Relaxed structures: SrZr0.5Hf0.5O3/PbSnO3 on Sr0.5Pb0.5SnO3(001)

Each layer is strained to the substrate's lattice, and an alloy is one ordered cell. In a superlattice, the layers' middles were held while the interfaces relaxed.

Bulk PbSnO3, strained in its (001) plane, started from a⁻a⁻c⁻ tilts (PbSnO3), relaxed in r2SCAN:
{"group": "C2/c", "cell": {"a": 9.969, "b": 5.741, "c": 5.741, "beta": 124.67}, "sites": [["O", "4e", 0, 0.2992, 0.75], ["O", "8f", 0.2307, 0.0406, 0.6906], ["Pb", "4e", 0, 0.2588, 0.25], ["Sn", "4c", 0.25, 0.25, 0]]}

A superlattice of the two layers (7 Hf, 72 O, 11 Pb, 11 Sn, 13 Sr and 6 Zr atoms), relaxed in r2SCAN:
120
Lattice="5.741 0 0 0 5.741 0 -0.0026 0 49.2325" pbc="T T T"
O 4.131 1.236 0.21
O 4.507 4.113 0.203
O 0.369 0.02 2.033
Pb 5.7 2.815 2.035
Pb 2.901 5.709 2.037
O 2.551 2.866 2.054
O 4.127 1.254 3.803
O 4.503 4.118 3.804
Sn 0.006 0.001 4.073
Sn 2.869 2.875 4.081
O 1.626 4.492 4.344
O 1.255 1.613 4.353
Pb 2.84 0.083 6.121
O 3.23 2.84 6.118
Pb 0.029 2.955 6.119
O 5.385 5.703 6.117
O 1.264 1.604 7.887
O 1.607 4.474 7.887
Sn 0 0 8.158
Sn 2.87 2.87 8.158
O 4.134 1.267 8.429
O 4.477 4.137 8.429
O 0.358 0.036 10.198
Pb 5.711 2.786 10.198
O 2.513 2.907 10.198
Pb 2.901 5.657 10.198
O 4.134 1.267 11.967
O 4.477 4.137 11.967
Sn 0 0 12.238
Sn 2.87 2.87 12.238
O 1.264 1.604 12.509
O 1.607 4.474 12.509
Pb 2.84 0.084 14.277
O 3.228 2.834 14.277
Pb 0.03 2.955 14.277
O 5.383 5.705 14.277
O 1.267 1.601 16.042
O 1.601 4.468 16.041
Sn 2.869 2.876 16.318
Sn 0.002 5.74 16.316
O 4.14 1.272 16.587
O 4.482 4.133 16.589
Pb 5.705 2.782 18.342
O 0.355 0.051 18.358
O 2.509 2.85 18.356
Pb 2.904 5.708 18.369
O 4.109 1.242 20.144
O 4.481 4.129 20.118
Sn 2.87 2.884 20.395
Sn 0.001 5.725 20.397
O 1.277 1.589 20.706
O 1.628 4.492 20.68
O 5.391 0.031 22.419
Sr 2.847 0.144 22.423
O 3.207 2.798 22.428
Pb 0.038 2.866 22.419
O 1.209 1.692 24.248
O 1.721 4.589 24.267
Hf 2.874 2.884 24.507
Zr 0.006 5.72 24.501
O 4.085 1.233 24.777
O 4.515 4.102 24.83
O 2.487 2.948 26.549
O 0.381 0.103 26.566
Sr 5.714 2.702 26.561
Sr 2.897 5.596 26.551
O 4.085 1.205 28.33
O 4.541 4.082 28.324
Hf -0.001 0.001 28.62
Zr 2.873 2.874 28.622
O 1.204 1.659 28.918
O 1.658 4.54 28.91
Sr 2.841 0.161 30.68
O 3.261 2.782 30.69
Sr 0.028 3.031 30.68
O 5.35 5.649 30.672
O 1.213 1.667 32.445
O 1.667 4.529 32.445
Zr -0.001 0 32.742
Hf 2.87 2.87 32.742
O 4.072 1.212 33.04
O 4.526 4.074 33.039
O 0.39 0.09 34.812
Sr 5.712 2.71 34.804
O 2.478 2.961 34.795
Sr 2.897 5.58 34.803
O 4.083 1.203 36.568
O 4.537 4.083 36.567
Hf -0.001 0 36.865
Zr 2.869 2.87 36.865
O 1.201 1.658 37.162
O 1.655 4.538 37.162
Sr 2.841 0.161 38.926
O 3.26 2.78 38.935
Sr 0.026 3.031 38.926
O 5.349 5.651 38.917
O 1.211 1.668 40.693
O 1.667 4.53 40.692
Zr 5.738 0 40.989
Hf 2.869 2.871 40.986
O 4.068 1.209 41.283
O 4.528 4.071 41.283
O 2.482 2.961 43.038
O 0.38 0.089 43.061
Sr 5.711 2.71 43.054
Sr 2.894 5.581 43.052
O 4.074 1.195 44.827
O 4.542 4.075 44.828
Zr 2.863 2.867 45.105
Hf 0 5.738 45.115
O 1.189 1.668 45.39
O 1.665 4.547 45.389
Sr 2.842 0.139 47.177
O 3.23 2.792 47.178
Sr 0.013 3.008 47.181
O 5.366 5.662 47.166
O 1.275 1.573 48.907
O 1.584 4.457 48.906
Hf 2.858 2.877 49.213
Sn 0.002 5.739 49.202
